Relaxed structures: R-3c LaAlO3(10-14) on Fm-3m NaCl(110)

1 cell of LaAlO3(10-14) on 2 of NaCl(110), with [1-210] along [001]; the film is strained by +3.9% and +3.8% in the plane and −1.6% along its normal. The learned potential PET-MAD placed the film on the substrate, for up to three pairs of terminations. DFT then relaxed up to 6 Å on each side of the interface, with the rest of the substrate held and the rest of the film rigid, and the same atoms of each slab alone.

The interface (14 Al, 20 Cl, 14 La, 20 Na and 42 O atoms), relaxed in r2SCAN+rVV10:
110
Lattice="0 5.5514 0 -7.8509 0 0 0 0 50.4" pbc="T T F"
Cl -5.883 0 6.55
Cl -1.958 0 6.55
Na -5.893 2.779 6.75
Na -1.967 2.779 6.75
Na -7.845 0.002 8.469
Na -3.919 0.002 8.469
Cl -3.927 2.776 8.563
Cl -0.001 2.776 8.563
Cl -5.887 0 10.489
Cl -1.962 0 10.489
Na -5.892 2.776 10.537
Na -1.966 2.776 10.537
Na -3.926 0 12.472
Na 0 0 12.472
Cl -3.926 2.776 12.472
Cl 0 2.776 12.472
Cl -5.888 0 14.434
Cl -1.963 0 14.434
Na -5.888 2.776 14.434
Na -1.963 2.776 14.434
Na -3.926 0 16.397
Na 0 0 16.397
Cl -3.926 2.776 16.397
Cl 0 2.776 16.397
Cl -5.888 0 18.36
Cl -1.963 0 18.36
Na -5.888 2.776 18.36
Na -1.963 2.776 18.36
Na -7.831 0.004 20.32
Na -3.94 0.004 20.32
Cl -3.951 2.78 20.348
Cl -0.009 2.78 20.331
Cl -1.946 0.008 22.224
Cl -5.883 0.014 22.312
Na -5.952 2.785 22.348
Na -2.005 2.779 22.31
Na -3.799 0.001 24.164
Na -0.049 0.003 24.261
Cl -0.114 2.844 24.269
Cl -4.023 2.852 24.321
O -2.416 0.511 25.934
O -6.541 0.57 26.06
La -4.516 1.686 26.983
La -0.584 1.794 27.027
O -0.568 4.42 27.207
Al -6.5 4.758 27.232
O -4.499 4.813 27.227
Al -2.481 4.781 27.187
O -6.327 3.06 28.07
O -2.67 3.162 28.173
O -2.39 0.441 28.517
O -6.596 0.318 28.665
O -4.507 1.719 29.695
Al -6.464 1.885 29.698
Al -2.543 1.864 29.69
O -0.571 2.102 29.694
La -4.469 4.638 29.691
La -0.597 4.643 29.76
O -6.335 3.442 30.846
O -2.413 0.482 31.016
O -2.675 3.263 31.002
O -6.589 0.69 31.199
La -4.512 1.887 32.335
La -0.585 1.894 32.337
O -0.586 4.479 32.324
Al -6.471 4.667 32.336
Al -2.545 4.666 32.336
O -4.504 4.852 32.346
O -2.408 0.623 33.54
O -6.356 3.161 33.537
O -6.61 0.381 33.761
O -2.666 3.395 33.761
O -4.519 1.703 34.95
Al -6.478 1.89 34.962
Al -2.553 1.891 34.963
O -0.586 2.076 34.972
La -4.518 4.67 34.964
La -0.594 4.663 34.961
O -2.438 0.386 36.164
O -6.341 3.398 36.167
O -6.599 0.619 36.387
O -2.692 3.156 36.388
La -4.526 1.887 37.588
La -0.6 1.894 37.59
O -0.601 4.479 37.577
Al -6.486 4.667 37.589
Al -2.56 4.666 37.589
O -4.519 4.852 37.599
O -2.437 0.696 38.717
O -6.621 0.496 38.888
O -6.364 3.266 38.907
O -2.687 3.439 39.07
O -4.524 1.734 40.242
Al -6.494 1.872 40.225
Al -2.563 1.89 40.222
O -0.608 2.1 40.221
La -4.565 4.611 40.242
La -0.577 4.622 40.169
O -2.421 0.322 41.25
O -6.658 0.426 41.362
O -6.389 3.21 41.706
O -2.67 3.12 41.838
Al -6.539 4.832 42.746
O -4.548 4.793 42.732
Al -2.515 4.798 42.709
O -0.594 4.465 42.831
La -0.603 1.756 42.878
La -4.531 1.66 42.955
O -2.519 0.715 43.798
O -6.54 0.744 43.869

The strained slab of R-3c LaAlO3(10-14) alone (14 Al, 14 La and 42 O atoms), relaxed in r2SCAN+rVV10:
70
Lattice="0 5.5514 0 -7.8509 0 0 0 0 32" pbc="T T F"
O -2.508 0.76 7.095
O -6.527 0.743 7.168
La -4.512 1.7 7.996
La -0.595 1.797 8.075
O -0.599 4.468 8.116
Al -6.531 4.826 8.246
O -4.505 4.806 8.219
Al -2.504 4.857 8.21
O -6.373 3.141 9.128
O -2.658 3.221 9.233
O -2.374 0.438 9.594
O -6.637 0.338 9.707
O -4.522 1.733 10.694
Al -6.48 1.906 10.735
Al -2.555 1.881 10.733
O -0.586 2.122 10.741
La -4.49 4.634 10.715
La -0.616 4.639 10.793
O -6.341 3.45 11.891
O -2.698 3.277 12.043
O -2.431 0.508 12.067
O -6.595 0.706 12.237
La -4.526 1.901 13.373
La -0.599 1.907 13.375
O -0.601 4.492 13.362
Al -6.485 4.68 13.374
Al -2.56 4.679 13.374
O -4.518 4.865 13.384
O -2.422 0.636 14.578
O -6.37 3.174 14.575
O -6.624 0.394 14.799
O -2.681 3.408 14.799
O -4.534 1.716 15.989
Al -6.492 1.903 16.001
Al -2.567 1.904 16.001
O -0.6 2.09 16.011
La -4.532 4.683 16.002
La -0.608 4.676 16
O -2.452 0.399 17.202
O -6.355 3.412 17.205
O -6.614 0.632 17.425
O -2.706 3.17 17.426
La -4.541 1.901 18.626
La -0.614 1.907 18.629
O -0.616 4.492 18.615
Al -6.5 4.68 18.628
Al -2.574 4.679 18.627
O -4.533 4.865 18.637
O -2.451 0.709 19.756
O -6.636 0.509 19.926
O -6.378 3.279 19.945
O -2.701 3.452 20.108
La -0.592 4.635 21.207
O -4.539 1.747 21.28
Al -6.508 1.885 21.264
Al -2.577 1.903 21.26
O -0.623 2.113 21.259
La -4.579 4.624 21.28
O -2.435 0.335 22.288
O -6.672 0.439 22.4
O -6.403 3.223 22.745
O -2.684 3.133 22.877
Al -2.529 4.811 23.748
Al -6.553 4.845 23.784
O -4.562 4.806 23.77
La -0.617 1.769 23.916
O -0.608 4.478 23.869
La -4.545 1.673 23.993
O -2.534 0.728 24.836
O -6.555 0.757 24.907

The interface (14 Al, 20 Cl, 14 La, 20 Na and 42 O atoms), relaxed in r2SCAN+rVV10:
110
Lattice="0 5.5514 0 -7.8509 0 0 0 0 50.4" pbc="T T F"
Cl -5.883 0 6.662
Cl -1.958 0 6.662
Na -5.893 2.779 6.862
Na -1.967 2.779 6.862
Na -7.845 0.002 8.58
Na -3.919 0.002 8.58
Cl -3.927 2.776 8.675
Cl -0.001 2.776 8.675
Cl -5.887 0 10.601
Cl -1.962 0 10.601
Na -5.892 2.776 10.648
Na -1.966 2.776 10.648
Na -3.926 0 12.583
Na 0 0 12.583
Cl -3.926 2.776 12.583
Cl 0 2.776 12.583
Cl -5.888 0 14.546
Cl -1.963 0 14.546
Na -5.888 2.776 14.546
Na -1.963 2.776 14.546
Na -3.926 0 16.508
Na 0 0 16.508
Cl -3.926 2.776 16.508
Cl 0 2.776 16.508
Cl -5.888 0 18.471
Cl -1.963 0 18.471
Na -5.888 2.776 18.471
Na -1.963 2.776 18.471
Na -7.846 0.058 20.384
Na -3.92 5.491 20.384
Cl -3.918 2.724 20.481
Cl -7.844 2.825 20.482
Cl -1.954 0.005 22.274
Cl -5.879 5.542 22.272
Na -5.871 2.771 22.505
Na -1.946 2.775 22.507
Na -3.922 0.627 24.038
Na -7.845 4.918 24.038
Cl -7.81 2.035 24.468
Cl -3.888 3.509 24.468
O -3.958 1.007 26.167
O -0.032 4.536 26.167
La -1.946 0.032 27.131
La -5.871 5.511 27.131
Al -3.929 2.567 27.157
O -1.953 2.672 27.175
O -5.878 2.871 27.18
Al -0.006 2.976 27.158
O -7.777 1.243 28.148
O -3.848 4.3 28.148
O -3.989 1.555 28.687
O -0.069 3.987 28.688
O -1.961 0.122 29.717
La -5.885 2.78 29.732
La -1.961 2.764 29.733
O -5.887 5.42 29.706
Al -3.928 5.549 29.745
Al 0 5.545 29.744
O -7.75 1.545 30.883
O -3.836 3.999 30.882
O -4.04 1.196 31.225
O -0.102 4.346 31.227
O -1.976 2.583 32.356
Al -3.935 2.77 32.369
Al -0.009 2.771 32.369
O -5.893 2.957 32.379
La -5.901 5.543 32.368
La -1.974 5.55 32.37
O -7.745 1.266 33.57
O -3.798 4.279 33.573
O -4.056 1.499 33.793
O -0.149 4.037 33.794
O -1.976 0.181 35.005
La -5.907 2.775 34.997
La -1.983 2.768 34.994
O -5.909 5.359 34.983
Al -3.942 5.547 34.996
Al -0.017 5.546 34.995
O -7.73 1.503 36.2
O -3.827 4.042 36.197
O -4.081 1.261 36.42
O -0.138 4.275 36.42
O -1.991 2.583 37.61
Al -3.95 2.77 37.622
Al -0.024 2.771 37.622
O -5.908 2.957 37.632
La -5.916 5.543 37.621
La -1.989 5.55 37.623
O -7.786 1.184 38.745
O -3.845 4.355 38.748
O -4.047 1.548 39.112
O -0.132 3.992 39.111
La -5.918 2.789 40.242
La -1.998 2.755 40.244
Al -0.032 5.548 40.25
O -1.998 0.127 40.282
O -5.925 5.413 40.27
Al -3.955 5.544 40.25
O -7.806 1.561 41.263
O -3.889 3.979 41.263
O -4.049 1.242 41.88
O -0.119 4.3 41.883
Al -0.022 2.546 42.77
O -2.015 2.652 42.824
O -5.939 2.888 42.83
Al -3.951 2.997 42.772
La -2.017 0.041 42.942
La -5.943 5.508 42.942
O -7.845 1.068 43.832
O -3.919 4.475 43.832

The strained slab of R-3c LaAlO3(10-14) alone (14 Al, 14 La and 42 O atoms), relaxed in r2SCAN+rVV10:
70
Lattice="0 5.5514 0 -7.8509 0 0 0 0 30.72" pbc="T T F"
O -3.938 1.066 6.523
O -0.011 4.471 6.523
La -1.931 0.018 7.403
La -5.856 5.518 7.403
O -1.935 2.68 7.519
O -5.86 2.857 7.524
Al -3.912 2.539 7.58
Al -7.841 2.998 7.581
O -7.767 1.236 8.469
O -3.838 4.301 8.469
O -3.97 1.566 9.089
O -0.051 3.971 9.09
O -1.945 0.117 10.073
La -5.866 2.785 10.11
La -1.943 2.752 10.111
O -5.871 5.42 10.062
Al -7.836 5.542 10.099
Al -3.913 5.548 10.1
O -7.738 1.549 11.236
O -3.823 3.989 11.235
O -4.022 1.184 11.602
O -0.083 4.354 11.604
O -1.96 2.581 12.721
Al -7.844 2.769 12.734
Al -3.918 2.768 12.733
O -5.877 2.954 12.743
La -5.885 5.541 12.732
La -1.958 5.548 12.735
O -7.729 1.263 13.934
O -3.781 4.276 13.938
O -4.039 1.497 14.158
O -0.132 4.034 14.158
O -5.892 5.357 15.348
O -1.959 0.179 15.37
La -5.891 2.772 15.361
La -1.967 2.765 15.359
Al -3.926 5.544 15.36
Al 0 5.544 15.36
O -7.714 1.5 16.564
O -3.811 4.039 16.561
O -4.065 1.258 16.785
O -0.121 4.272 16.785
O -1.974 2.581 17.974
Al -3.933 2.768 17.987
Al -0.008 2.769 17.987
O -5.892 2.954 17.997
La -5.899 5.541 17.986
La -1.973 5.548 17.988
O -7.77 1.181 19.11
O -3.828 4.353 19.112
O -4.031 1.545 19.476
O -0.115 3.99 19.476
O -1.982 0.124 20.647
La -5.902 2.787 20.607
La -1.981 2.752 20.609
O -5.909 5.411 20.635
Al -3.939 5.542 20.615
Al -0.015 5.546 20.615
O -7.789 1.559 21.628
O -3.873 3.976 21.628
O -4.032 1.239 22.244
O -0.102 4.298 22.247
Al -0.005 2.544 23.135
Al -3.935 2.995 23.137
O -1.999 2.65 23.189
O -5.922 2.886 23.195
La -2 0.039 23.307
La -5.926 5.505 23.307
O -7.829 1.066 24.197
O -3.902 4.473 24.197

The interface (14 Al, 20 Cl, 14 La, 20 Na and 42 O atoms), relaxed in r2SCAN+rVV10:
110
Lattice="0 5.5514 0 -7.8509 0 0 0 0 51.2" pbc="T T F"
Cl -5.883 0 6.883
Cl -1.958 0 6.883
Na -5.893 2.779 7.083
Na -1.967 2.779 7.083
Na -7.845 0.002 8.802
Na -3.919 0.002 8.802
Cl -3.927 2.776 8.896
Cl -0.001 2.776 8.896
Cl -5.887 0 10.822
Cl -1.962 0 10.822
Na -5.892 2.776 10.87
Na -1.966 2.776 10.87
Na -3.926 0 12.804
Na 0 0 12.804
Cl -3.926 2.776 12.804
Cl 0 2.776 12.804
Cl -5.888 0 14.767
Cl -1.963 0 14.767
Na -5.888 2.776 14.767
Na -1.963 2.776 14.767
Na -3.926 0 16.73
Na 0 0 16.73
Cl -3.926 2.776 16.73
Cl 0 2.776 16.73
Cl -5.888 0 18.693
Cl -1.963 0 18.693
Na -5.888 2.776 18.693
Na -1.963 2.776 18.693
Na -0.015 0.038 20.665
Cl -3.914 2.742 20.656
Cl -7.838 2.809 20.656
Na -3.942 5.513 20.665
Cl -2.004 0.059 22.609
Na -5.839 2.754 22.614
Na -1.913 2.796 22.61
Cl -5.929 5.491 22.612
Cl -7.708 2.212 24.527
Cl -3.777 3.338 24.525
Na -4.143 0.552 24.597
Na -0.221 4.999 24.593
O -4.982 1.51 26.543
O -1.05 4.051 26.544
La -7.035 2.695 27.419
La -3.11 2.865 27.417
O -7.03 0.16 27.667
Al -5.037 0.177 27.717
O -3.105 5.4 27.654
Al -1.115 5.384 27.717
O -1.24 1.571 28.553
O -5.157 3.99 28.554
O -4.941 1.216 29.146
O -1.03 4.347 29.147
La -7.003 0.007 30.235
La -3.078 0.001 30.235
O -7.017 2.599 30.171
Al -5.045 2.729 30.196
Al -1.117 2.831 30.195
O -3.089 2.959 30.191
O -5.175 4.216 31.448
O -1.236 1.343 31.451
O -4.911 1.454 31.594
O -0.963 4.107 31.593
Al -5.041 0.002 32.846
Al -1.116 0.003 32.846
La -7.007 2.775 32.845
La -3.08 2.782 32.847
O -3.082 5.366 32.834
O -7 0.188 32.856
O -1 4.049 34.047
O -4.904 1.51 34.051
O -1.255 1.268 34.271
O -5.162 4.282 34.271
La -7.013 0.006 35.474
O -7.015 2.591 35.461
Al -5.049 2.778 35.473
Al -1.123 2.778 35.473
O -3.082 2.964 35.483
La -3.089 5.551 35.472
O -4.933 1.273 36.674
O -0.986 4.286 36.677
O -1.244 1.506 36.898
O -5.188 4.044 36.898
Al -5.056 0.002 38.1
Al -1.131 0.003 38.1
O -7.015 0.188 38.109
La -7.022 2.775 38.099
La -3.095 2.782 38.101
O -3.097 5.366 38.087
O -1.272 1.442 39.355
O -5.179 4.109 39.355
O -4.918 1.355 39.465
O -1.005 4.199 39.463
La -3.112 0.008 40.731
O -7.01 2.599 40.745
Al -1.13 2.744 40.731
Al -5.054 2.808 40.731
La -7.037 5.55 40.73
O -3.082 2.953 40.761
O -1.228 1.243 41.812
O -5.164 4.306 41.814
O -4.932 1.49 42.308
O -1 4.06 42.31
O -6.99 0.147 43.347
Al -1.133 0.242 43.286
Al -5.063 5.31 43.287
O -3.066 5.404 43.337
La -6.987 2.732 43.422
La -3.061 2.825 43.422
O -1.175 1.727 44.348
O -5.098 3.823 44.348

The strained slab of R-3c LaAlO3(10-14) alone (14 Al, 14 La and 42 O atoms), relaxed in r2SCAN+rVV10:
70
Lattice="0 5.5514 0 -7.8509 0 0 0 0 32" pbc="T T F"
O -5.013 1.73 7.125
O -1.085 3.832 7.124
La -7.042 2.743 8.04
La -3.118 2.818 8.039
O -7.035 0.136 8.129
O -3.112 5.421 8.121
Al -5.042 0.249 8.181
Al -1.12 5.312 8.181
O -1.244 1.499 9.153
O -5.163 4.06 9.156
O -4.94 1.245 9.654
O -1.025 4.316 9.654
La -7.003 0.002 10.742
La -3.078 0.006 10.743
O -7.018 2.596 10.703
Al -5.049 2.744 10.738
Al -1.121 2.815 10.737
O -3.09 2.961 10.718
O -1.245 1.358 12.002
O -5.183 4.2 12
O -4.91 1.441 12.109
O -0.965 4.12 12.108
Al -5.045 0.002 13.374
Al -1.12 0.003 13.374
O -7.004 0.189 13.383
La -7.011 2.775 13.373
La -3.084 2.782 13.375
O -3.086 5.367 13.361
O -4.908 1.51 14.578
O -1.004 4.049 14.575
O -1.259 1.268 14.799
O -5.166 4.282 14.799
La -7.017 0.006 16.002
La -3.093 -0.001 15.999
O -7.019 2.591 15.988
Al -5.053 2.779 16.001
Al -1.127 2.778 16
O -3.086 2.964 16.01
O -4.937 1.273 17.201
O -0.99 4.286 17.205
O -1.248 1.506 17.425
O -5.192 4.044 17.425
Al -5.06 0.002 18.627
Al -1.135 0.003 18.627
O -7.019 0.189 18.637
La -7.026 2.775 18.626
La -3.099 2.782 18.628
O -3.101 5.367 18.615
O -1.276 1.442 19.882
O -5.183 4.11 19.882
O -4.922 1.355 19.993
O -1.009 4.199 19.99
La -3.116 0.008 21.258
O -7.014 2.599 21.272
Al -1.134 2.745 21.258
Al -5.058 2.809 21.258
O -3.086 2.953 21.288
La -7.041 5.551 21.257
O -1.232 1.243 22.34
O -5.168 4.307 22.342
O -4.936 1.49 22.835
O -1.004 4.061 22.838
Al -1.137 0.242 23.814
Al -5.067 5.31 23.814
O -6.994 0.148 23.875
La -6.991 2.732 23.949
La -3.065 2.826 23.949
O -3.07 5.404 23.865
O -1.179 1.727 24.875
O -5.102 3.823 24.875
